Relaxed structures from a DFT study of B on Si's site at the perfect screw dislocation in Si (Fd-3m)

They can include metastable forms and reference structures, such as a clean host or a free molecule. Learned potentials proposed many of the starting structures, and made any amorphous part.

The defect in the dipole's cell (BSi575, charge -1), relaxed in r2SCAN:
576
Lattice="20.3435 -18.8596 1.9249 19.8426 18.8596 -1.9245 0 0 15.3992" pbc="T T T"
Si 28.892 9.81 -0.958
Si 13.281 8.972 -0.686
Si 26.658 9.066 -0.734
Si 13.278 6.616 -0.623
Si 24.412 13.006 -0.573
Si 17.764 5.878 -0.459
Si 24.441 5.923 -0.533
Si 19.973 9.04 -0.491
Si 15.503 9.776 -0.55
Si 22.195 9.843 -0.534
Si 15.5 12.134 -0.517
Si 22.187 12.202 -0.482
Si 19.983 6.683 -0.449
Si 17.719 12.935 -0.442
Si 17.794 3.523 -0.319
Si 17.696 15.29 -0.311
Si 19.908 16.104 -0.289
Si 13.572 -0.452 0.05
Si 15.738 0.366 -0.027
Si 39.051 0.384 0.012
Si 19.844 18.456 -0.044
Si 5.592 0.441 0.08
Si 28.959 0.398 0.11
Si 24.655 -3.501 0.397
Si 13.505 -2.812 0.359
Si 5.485 2.787 0.358
Si 34.486 3.433 0.383
Si 26.875 -2.693 0.535
Si 32.268 2.566 0.487
Si 11.32 -3.703 0.643
Si 7.717 3.513 0.608
Si 11.307 -6.023 0.717
Si 7.71 5.889 0.703
Si 29.148 -6.654 0.835
Si 30.017 6.659 0.84
Si 30.022 9.019 0.917
Si 9.055 -6.69 1.042
Si 9.925 6.661 1.05
Si 9.924 9.027 0.97
Si 31.349 -5.854 1.176
Si 31.329 -3.467 1.243
Si 27.769 3.641 1.215
Si 27.773 5.968 1.156
Si 12.157 9.782 1.189
Si 25.549 9.842 1.24
Si 14.408 5.85 1.349
Si 25.546 12.208 1.301
Si 6.761 -2.665 1.379
Si 12.204 2.681 1.351
Si 16.632 6.648 1.441
Si 23.328 6.704 1.404
Si 16.623 9.005 1.392
Si 23.319 9.061 1.373
Si 18.845 9.808 1.434
Si 14.374 12.92 1.394
Si 4.543 -3.489 1.501
Si 33.57 -2.794 1.532
Si 25.577 2.787 1.521
Si 14.425 3.491 1.494
Si 21.107 5.902 1.483
Si 18.835 12.163 1.478
Si 21.054 12.968 1.467
Si 10.285 -0.549 1.603
Si 18.92 2.736 1.639
Si 21.133 3.546 1.616
Si 21.024 15.322 1.607
Si 33.404 -0.448 1.749
Si 25.547 0.43 1.819
Si 23.371 -0.38 1.906
Si 2.192 0.415 1.908
Si 12.405 0.355 1.883
Si 18.996 0.385 1.906
Si 35.65 0.352 1.894
Si 16.787 -0.429 1.956
Si 6.673 -0.339 2.028
Si 19.152 -16.123 2.18
Si 21.364 -15.307 2.201
Si 21.285 -3.538 2.209
Si 16.834 -2.783 2.187
Si 21.346 -12.951 2.332
Si 19.09 -6.703 2.338
Si 21.309 -5.894 2.349
Si 14.621 -3.59 2.29
Si 23.497 -2.722 2.255
Si 35.641 2.695 2.256
Si 4.358 3.576 2.284
Si 16.867 -12.235 2.371
Si 23.565 -12.146 2.408
Si 16.87 -9.873 2.422
Si 23.567 -9.788 2.44
Si 19.093 -9.062 2.38
Si 14.632 -5.946 2.419
Si 14.642 -13.054 2.458
Si 25.795 -6.624 2.515
Si 10.154 -2.774 2.511
Si 31.149 3.455 2.53
Si 12.413 -9.096 2.62
Si 25.786 -8.979 2.578
Si 12.417 -6.746 2.629
Si 28.048 -3.492 2.583
Si 28.032 -5.858 2.704
Si 28.851 0.511 2.707
Si 8.812 2.87 2.655
Si 31.15 5.824 2.687
Si 8.708 0.563 2.931
Si 28.894 9.821 2.897
Si 7.935 -5.87 3.034
Si 11.057 5.856 3.044
Si 32.497 -6.722 3.101
Si 28.911 2.813 3.056
Si 26.674 6.691 3.146
Si 26.668 9.054 3.139
Si 7.946 -3.5 3.154
Si 30.259 -2.768 3.232
Si 11.06 3.488 3.183
Si 13.28 6.648 3.231
Si 13.27 9.014 3.168
Si 24.445 5.924 3.325
Si 15.501 9.787 3.301
Si 22.193 9.836 3.313
Si 15.489 12.143 3.333
Si 24.409 12.995 3.265
Si 34.704 -3.584 3.446
Si 24.467 3.569 3.449
Si 17.757 5.87 3.388
Si 19.978 6.676 3.397
Si 19.97 9.033 3.356
Si 22.186 12.194 3.364
Si 17.71 12.944 3.41
Si 3.391 -2.72 3.484
Si 15.565 2.701 3.476
Si 17.783 3.513 3.526
Si 17.684 15.301 3.544
Si 36.916 -2.784 3.553
Si 22.255 2.764 3.56
Si 19.897 16.108 3.566
Si 26.813 -0.341 3.693
Si 3.236 -0.379 3.823
Si 36.847 -0.43 3.77
Si 32.493 0.343 3.843
Si 15.609 0.358 3.83
Si 22.319 0.414 3.824
Si 39.061 0.382 3.829
Si 19.814 18.459 3.829
Si 13.383 -0.459 3.931
Si 20.122 -0.401 3.856
Si 5.402 0.436 3.9
Si 22.491 -16.094 4.1
Si 18.018 -15.351 4.135
Si 17.956 -3.569 4.126
Si 20.169 -2.754 4.105
Si 30.372 -0.547 4.139
Si 24.645 -3.484 4.243
Si 13.491 -2.804 4.208
Si 5.471 2.796 4.21
Si 34.509 3.479 4.245
Si 18.001 -12.994 4.274
Si 24.687 -12.93 4.335
Si 20.222 -12.182 4.265
Si 20.22 -9.824 4.307
Si 15.756 -6.73 4.331
Si 22.442 -6.657 4.299
Si 17.975 -5.925 4.256
Si 13.533 -12.255 4.429
Si 15.755 -9.089 4.362
Si 22.443 -9.017 4.35
Si 24.664 -5.847 4.396
Si 26.866 -2.664 4.361
Si 32.288 2.668 4.377
Si 26.909 -12.146 4.507
Si 13.537 -9.899 4.497
Si 26.911 -9.791 4.52
Si 11.259 -3.529 4.457
Si 7.656 3.688 4.495
Si 11.266 -5.905 4.553
Si 7.669 6.007 4.57
Si 29.147 -6.679 4.697
Si 30.022 6.637 4.679
Si 29.14 -9.037 4.768
Si 9.928 9.033 4.827
Si 30.02 9.003 4.76
Si 9.051 -6.674 4.9
Si 9.921 6.673 4.897
Si 31.399 -6.015 5.027
Si 27.813 5.854 5.026
Si 31.409 -3.698 5.105
Si 27.829 3.472 5.116
Si 12.155 9.79 5.077
Si 25.536 9.861 5.083
Si 6.771 -2.697 5.199
Si 12.214 2.652 5.228
Si 14.406 5.841 5.195
Si 16.624 9.003 5.239
Si 23.315 9.062 5.223
Si 25.532 12.217 5.152
Si 4.549 -3.506 5.339
Si 14.433 3.476 5.347
Si 21.101 5.904 5.33
Si 16.631 6.644 5.29
Si 23.32 6.704 5.253
Si 18.847 9.807 5.281
Si 18.838 12.165 5.323
Si 14.377 12.919 5.259
Si 21.06 12.971 5.313
Si 33.595 -2.812 5.382
Si 25.591 2.777 5.376
Si 8.688 0.533 5.454
Si 18.912 2.737 5.483
Si 21.124 3.549 5.46
Si 21.035 15.329 5.451
Si 33.657 -0.453 5.685
Si 6.569 -0.372 5.733
Si 18.98 0.384 5.726
Si 25.729 0.434 5.651
Si 16.787 -0.433 5.756
Si 23.492 -0.373 5.757
Si 2.183 0.413 5.805
Si 35.821 0.358 5.768
Si 12.302 0.325 5.876
Si 19.156 -16.127 6.021
Si 21.37 -15.316 6.046
Si 16.827 -2.785 6.026
Si 14.617 -3.596 6.134
Si 21.297 -3.528 6.064
Si 23.516 -2.715 6.116
Si 35.668 2.699 6.102
Si 4.354 3.575 6.14
Si 21.35 -12.959 6.179
Si 16.878 -12.216 6.223
Si 19.099 -9.051 6.233
Si 19.096 -6.694 6.191
Si 21.316 -5.885 6.201
Si 14.657 -13.023 6.32
Si 23.57 -12.154 6.257
Si 16.877 -9.858 6.274
Si 23.566 -9.797 6.289
Si 14.632 -5.951 6.259
Si 12.407 -9.097 6.441
Si 25.793 -9.011 6.423
Si 12.409 -6.738 6.43
Si 25.789 -6.648 6.36
Si 28.013 -3.493 6.413
Si 8.82 2.757 6.362
Si 31.124 3.472 6.428
Si 28.013 -5.86 6.55
Si 10.164 -2.884 6.503
Si 31.135 5.841 6.55
Si 30.355 -0.575 6.66
Si 28.892 9.807 6.74
Si 10.267 -0.578 6.78
Si 7.918 -5.867 6.892
Si 11.041 5.85 6.888
Si 32.494 -6.712 7.022
Si 7.916 -3.5 7.032
Si 30.26 -2.879 6.95
Si 11.029 3.481 7.005
Si 26.661 6.708 6.951
Si 13.279 8.977 7.019
Si 26.66 9.059 6.961
Si 28.923 2.732 7.083
Si 13.277 6.619 7.078
Si 24.412 13.004 7.123
Si 17.764 5.877 7.239
Si 24.443 5.92 7.165
Si 19.984 6.682 7.249
Si 19.973 9.039 7.207
Si 15.502 9.776 7.15
Si 22.196 9.842 7.164
Si 15.499 12.133 7.185
Si 22.187 12.201 7.216
Si 34.698 -3.587 7.313
Si 3.411 -2.721 7.325
Si 15.582 2.709 7.333
Si 24.458 3.565 7.294
Si 17.718 12.936 7.259
Si 36.91 -2.782 7.419
Si 22.244 2.764 7.4
Si 17.794 3.523 7.379
Si 17.696 15.291 7.391
Si 19.907 16.105 7.41
Si 32.391 0.317 7.562
Si 22.303 0.412 7.63
Si 13.573 -0.452 7.747
Si 3.362 -0.377 7.679
Si 20.093 -0.402 7.682
Si 26.693 -0.367 7.719
Si 36.853 -0.432 7.691
Si 15.739 0.366 7.669
Si 39.047 0.384 7.713
Si 19.84 18.457 7.659
Si 5.589 0.441 7.78
Si 20.159 -2.753 7.949
Si 22.484 -16.092 7.96
Si 18.035 -15.341 7.981
Si 17.946 -3.564 7.972
Si 28.816 0.517 8.045
Si 18.011 -12.987 8.121
Si 20.229 -12.18 8.112
Si 22.442 -6.66 8.15
Si 17.967 -5.921 8.106
Si 24.655 -3.499 8.1
Si 13.505 -2.812 8.058
Si 5.483 2.787 8.058
Si 34.522 3.466 8.087
Si 24.688 -12.928 8.195
Si 20.224 -9.823 8.155
Si 15.751 -9.084 8.214
Si 22.445 -9.017 8.199
Si 15.748 -6.726 8.182
Si 24.665 -5.858 8.245
Si 32.304 2.643 8.208
Si 13.523 -12.236 8.285
Si 13.523 -9.871 8.346
Si 11.32 -3.704 8.342
Si 26.878 -2.692 8.254
Si 7.716 3.513 8.308
Si 26.903 -12.124 8.405
Si 26.909 -9.773 8.399
Si 11.307 -6.024 8.416
Si 7.71 5.889 8.404
Si 29.144 -6.659 8.547
Si 30.016 6.662 8.542
Si 29.144 -9.024 8.622
Si 30.022 9.022 8.618
Si 9.056 -6.692 8.74
Si 9.925 9.025 8.675
Si 9.925 6.66 8.751
Si 31.351 -5.873 8.903
Si 27.757 3.671 8.943
Si 27.766 5.991 8.868
Si 12.157 9.781 8.9
Si 25.549 9.841 8.936
Si 31.329 -3.491 9.025
Si 12.204 2.68 9.05
Si 14.408 5.849 9.048
Si 25.546 12.207 8.998
Si 6.761 -2.666 9.078
Si 16.633 6.647 9.14
Si 23.328 6.703 9.102
Si 16.624 9.004 9.092
Si 23.32 9.061 9.071
Si 18.846 9.807 9.133
Si 14.377 12.918 9.097
Si 4.543 -3.49 9.199
Si 33.572 -2.798 9.241
Si 25.569 2.791 9.228
Si 14.426 3.49 9.193
Si 21.107 5.902 9.181
Si 18.836 12.163 9.177
Si 21.055 12.967 9.165
Si 10.286 -0.55 9.302
Si 18.919 2.736 9.337
Si 21.132 3.545 9.314
Si 21.025 15.322 9.306
Si 33.435 -0.457 9.533
Si 25.512 0.435 9.544
Si 23.346 -0.38 9.617
Si 2.189 0.416 9.608
Si 12.406 0.355 9.582
Si 18.996 0.385 9.602
Si 35.669 0.356 9.622
Si 16.787 -0.43 9.653
Si 6.673 -0.34 9.726
Si 19.152 -16.123 9.879
Si 21.364 -15.306 9.901
Si 21.283 -3.537 9.909
Si 16.834 -2.783 9.885
Si 21.346 -12.95 10.032
Si 19.091 -6.7 10.038
Si 21.31 -5.892 10.05
Si 14.621 -3.589 9.989
Si 23.494 -2.722 9.957
Si 35.649 2.701 9.965
Si 4.358 3.577 9.984
Si 16.88 -12.222 10.071
Si 23.565 -12.145 10.108
Si 16.875 -9.864 10.122
Si 23.568 -9.786 10.141
Si 19.097 -9.057 10.08
Si 14.632 -5.945 10.118
Si 14.657 -13.03 10.16
Si 25.796 -6.618 10.218
Si 10.155 -2.775 10.21
Si 12.414 -9.094 10.32
Si 25.787 -8.975 10.28
Si 12.417 -6.745 10.328
Si 28.055 -3.475 10.306
Si 31.153 3.471 10.256
Si 28.032 -5.846 10.411
Si 8.812 2.87 10.354
Si 31.152 5.837 10.392
Si 28.851 0.531 10.612
Si 8.709 0.563 10.629
Si 28.894 9.824 10.597
Si 7.935 -5.871 10.732
Si 11.058 5.854 10.744
Si 32.497 -6.723 10.827
Si 28.905 2.85 10.785
Si 26.664 9.066 10.842
Si 7.946 -3.501 10.852
Si 11.061 3.486 10.882
Si 13.282 6.642 10.932
Si 26.666 6.708 10.854
Si 13.274 9.007 10.871
Si 30.244 -2.704 10.99
Si 24.441 5.928 11.027
Si 15.503 9.785 11.001
Si 22.193 9.836 11.012
Si 15.493 12.141 11.034
Si 24.409 12.994 10.963
Si 17.758 5.87 11.088
Si 19.979 6.676 11.096
Si 19.971 9.033 11.055
Si 22.186 12.194 11.063
Si 17.714 12.942 11.11
Si 34.707 -3.589 11.154
Si 3.392 -2.72 11.183
Si 15.566 2.7 11.175
Si 17.783 3.513 11.225
Si 24.461 3.573 11.154
Si 17.688 15.299 11.244
Si 36.918 -2.784 11.256
Si 22.249 2.767 11.262
Si 19.9 16.108 11.265
Si 26.772 -0.336 11.421
Si 3.237 -0.379 11.521
Si 36.852 -0.431 11.494
Si 15.61 0.357 11.529
Si 22.301 0.416 11.532
Si 39.064 0.383 11.538
Si 19.822 18.458 11.531
Si 13.383 -0.459 11.63
Si 20.109 -0.401 11.558
Si 32.449 0.335 11.592
Si 5.403 0.437 11.599
Si 22.49 -16.093 11.8
Si 18.025 -15.348 11.838
Si 17.955 -3.568 11.826
Si 20.166 -2.753 11.805
Si 24.641 -3.48 11.945
Si 13.491 -2.804 11.907
Si 5.471 2.796 11.909
Si 34.512 3.482 11.95
Si 18.005 -12.991 11.975
Si 24.687 -12.928 12.035
Si 20.225 -12.18 11.966
Si 20.222 -9.822 12.008
Si 15.756 -6.728 12.031
Si 22.443 -6.655 12
Si 17.974 -5.924 11.956
Si 13.538 -12.247 12.132
Si 15.757 -9.085 12.063
Si 22.444 -9.014 12.051
Si 24.664 -5.842 12.098
Si 26.856 -2.656 12.079
Si 30.352 -0.531 12.129
Si 32.294 2.669 12.091
Si 26.909 -12.144 12.207
Si 13.539 -9.893 12.198
Si 26.913 -9.788 12.221
Si 11.259 -3.528 12.157
Si 7.656 3.688 12.194
Si 11.266 -5.903 12.253
Si 7.67 6.007 12.269
Si 29.15 -6.673 12.4
Si 30.02 6.646 12.384
Si 29.14 -9.032 12.47
Si 9.929 9.032 12.524
Si 30.02 9.009 12.461
Si 9.051 -6.671 12.599
Si 9.922 6.673 12.596
Si 31.391 -5.986 12.742
Si 27.807 5.874 12.732
Si 31.39 -3.662 12.846
Si 27.823 3.499 12.83
Si 12.157 9.788 12.774
Si 25.533 9.867 12.787
Si 6.771 -2.698 12.898
Si 12.214 2.651 12.928
Si 14.408 5.837 12.895
Si 16.625 9.002 12.94
Si 23.313 9.064 12.923
Si 25.531 12.221 12.854
Si 4.55 -3.506 13.037
Si 14.434 3.473 13.047
Si 21.098 5.906 13.031
Si 16.632 6.643 12.99
Si 23.317 6.707 12.955
Si 18.849 9.806 12.981
Si 18.84 12.164 13.023
Si 14.379 12.92 12.956
Si 21.062 12.971 13.013
Si 33.592 -2.81 13.08
Si 25.588 2.781 13.079
Si 8.689 0.532 13.152
Si 18.909 2.737 13.184
Si 21.121 3.551 13.162
Si 21.036 15.328 13.151
Si 33.631 -0.46 13.412
Si 6.57 -0.373 13.432
Si 18.974 0.385 13.43
Si 25.702 0.437 13.371
Si 16.783 -0.433 13.458
Si 23.474 -0.371 13.463
Si 2.189 0.414 13.506
Si 35.798 0.354 13.482
Si 12.303 0.325 13.576
Si 19.159 -16.126 13.726
Si 21.372 -15.314 13.748
Si 16.827 -2.784 13.726
Si 14.616 -3.595 13.834
Si 21.293 -3.528 13.764
Si 23.509 -2.714 13.817
Si 35.664 2.694 13.808
Si 4.355 3.576 13.84
Si 21.353 -12.956 13.88
Si 16.88 -12.215 13.924
Si 19.099 -9.051 13.933
Si 19.095 -6.694 13.892
Si 21.315 -5.885 13.901
Si 14.66 -13.021 14.022
Si 23.573 -12.148 13.958
Si 16.878 -9.857 13.974
Si 23.572 -9.789 13.99
Si 14.632 -5.95 13.96
Si 12.407 -9.093 14.142
Si 25.8 -8.996 14.122
Si 12.409 -6.735 14.13
Si 25.806 -6.628 14.06
Si 28.061 -3.443 14.107
Si 8.821 2.756 14.061
Si 31.124 3.478 14.123
Si 28.031 -5.821 14.246
Si 10.164 -2.883 14.203
Si 31.138 5.843 14.248
B 30.384 -0.598 14.412
Si 10.268 -0.577 14.48
Si 7.918 -5.865 14.593
Si 30.274 -2.623 14.621
Si 11.041 5.85 14.587
Si 32.497 -6.716 14.715
Si 7.916 -3.499 14.732
Si 28.937 2.692 14.749
Si 11.029 3.481 14.705
Si 26.658 6.716 14.656
Si 34.7 -3.587 15.008
Si 3.412 -2.722 15.025
Si 15.582 2.709 15.035
Si 24.456 3.568 14.994
Si 36.911 -2.783 15.116
Si 22.243 2.766 15.101
Si 32.184 0.209 15.192
Si 22.297 0.413 15.335
Si 3.367 -0.377 15.379
Si 20.089 -0.402 15.386
Si 26.746 -0.366 15.393
Si 36.86 -0.433 15.387
Si 22.486 -16.091 15.661
Si 18.031 -15.344 15.684
Si 17.945 -3.564 15.673
Si 20.157 -2.753 15.651
Si 18.009 -12.99 15.823
Si 20.228 -12.181 15.812
Si 22.442 -6.661 15.848
Si 17.967 -5.921 15.806
Si 24.69 -12.927 15.894
Si 20.223 -9.825 15.855
Si 15.751 -9.084 15.914
Si 22.444 -9.018 15.898
Si 15.748 -6.726 15.883
Si 24.665 -5.858 15.942
Si 13.523 -12.234 15.984
Si 13.524 -9.87 16.047
Si 26.905 -12.122 16.104
Si 26.911 -9.77 16.096
Si 29.145 -9.021 16.317
